Relaxed point defects in Ni5Si3 (P63/mcm)

Each is one defect in a periodic cell, named by the atoms that it adds and removes. Nearby atoms may have rearranged, and its site needn't be the most stable one. Unless it was free, the lattice is the bulk crystal's, which may come from another functional.

One interstitial Se atom (Ni60SeSi36), relaxed in r2SCAN with the lattice free:
97
Lattice="0 0 -9.4318 0 -11.534 0 -9.9888 5.767 0" pbc="T T T"
Ni -0.859 -10.021 -8.283
Si -2.013 -8.023 -8.294
Ni -4.163 -7.261 -8.284
Ni -8.205 -5.78 -8.283
Si -5.898 -5.78 -8.294
Ni -1.598 -5.78 -8.283
Ni -4.163 -4.299 -8.283
Si -8.692 -3.571 -8.255
Si -2.013 -3.537 -8.294
Ni -0.859 -1.538 -8.283
Si -2.529 -0.013 -8.255
Si -8.692 3.545 -8.255
Si -5.313 -2.306 -8.153
Si -9.285 -0.013 -8.153
Si -5.313 2.28 -8.153
Ni -7.559 -1.61 -7.951
Ni -4.793 -0.013 -7.951
Ni -7.559 1.584 -7.951
Ni -3.258 -9.614 -7.079
Ni -6.653 -7.654 -7.079
Ni -0.012 -7.74 -7.079
Ni -6.653 -3.906 -7.079
Ni -0.012 -3.82 -7.079
Ni -3.258 -1.946 -7.079
Si -1.262 -9.323 -5.891
Si -4.586 -7.995 -5.917
Ni -2.424 -7.31 -5.927
Si -7.399 -5.78 -5.891
Ni -5.074 -5.78 -5.927
Si -0.75 -5.78 -5.917
Ni -9.1 -4.279 -5.877
Ni -2.424 -4.25 -5.927
Si -4.586 -3.565 -5.917
Si -1.262 -2.236 -5.891
Ni -5.754 -1.542 -5.869
Ni -8.403 -0.013 -5.869
Ni -1.711 -0.013 -5.877
Ni -5.754 1.516 -5.869
Ni -9.1 4.253 -5.877
Si -7.946 -2.28 -5.81
Si -4.019 -0.013 -5.81
Si -7.946 2.254 -5.81
Ni -3.294 -9.617 -4.723
Ni -6.637 -7.686 -4.723
Ni -6.637 -3.873 -4.723
Ni -9.981 -1.943 -4.723
Ni -3.294 -1.943 -4.723
Ni -9.981 1.917 -4.723
Si -2.024 -8.003 -3.555
Ni -4.174 -7.281 -3.57
Si -5.875 -5.78 -3.555
Ni -1.574 -5.78 -3.57
Ni -4.174 -4.279 -3.57
Si -2.024 -3.556 -3.555
Si -5.328 -2.28 -3.636
Ni -7.52 -1.542 -3.577
Si -9.255 -0.013 -3.636
Ni -4.872 -0.013 -3.577
Ni -7.52 1.516 -3.577
Si -5.328 2.254 -3.636
Ni -0.861 -10.017 -3.52
Ni -8.2 -5.78 -3.52
Si -8.688 -3.565 -3.529
Ni -0.861 -1.543 -3.52
Si -2.536 -0.013 -3.529
Si -8.688 3.539 -3.529
Ni -3.274 -9.587 -2.367
Ni -6.622 -7.654 -2.367
Ni -0.028 -7.713 -2.367
Ni -6.622 -3.906 -2.367
Ni -0.028 -3.847 -2.367
Ni -3.274 -1.973 -2.367
Ni -5.715 -1.61 -1.495
Ni -8.482 -0.013 -1.495
Ni -5.715 1.584 -1.495
Si -7.961 -2.306 -1.293
Si -3.99 -0.013 -1.293
Si -7.961 2.28 -1.293
Si -1.273 -9.304 -1.153
Si -4.583 -7.989 -1.191
Ni -2.427 -7.305 -1.164
Si -7.377 -5.78 -1.153
Ni -5.069 -5.78 -1.164
Si -0.757 -5.78 -1.191
Ni -9.112 -4.299 -1.163
Ni -2.427 -4.254 -1.164
Si -4.583 -3.571 -1.191
Si -1.273 -2.256 -1.153
Ni -1.688 -0.013 -1.163
Ni -9.112 4.273 -1.163
Ni -6.637 -3.764 -0.007
Ni -9.886 -1.888 -0.007
Ni -3.389 -1.888 -0.007
Se -6.637 -0.013 -0.007
Ni -9.886 1.863 -0.007
Ni -3.389 1.863 -0.007
Ni -6.637 3.738 -0.007
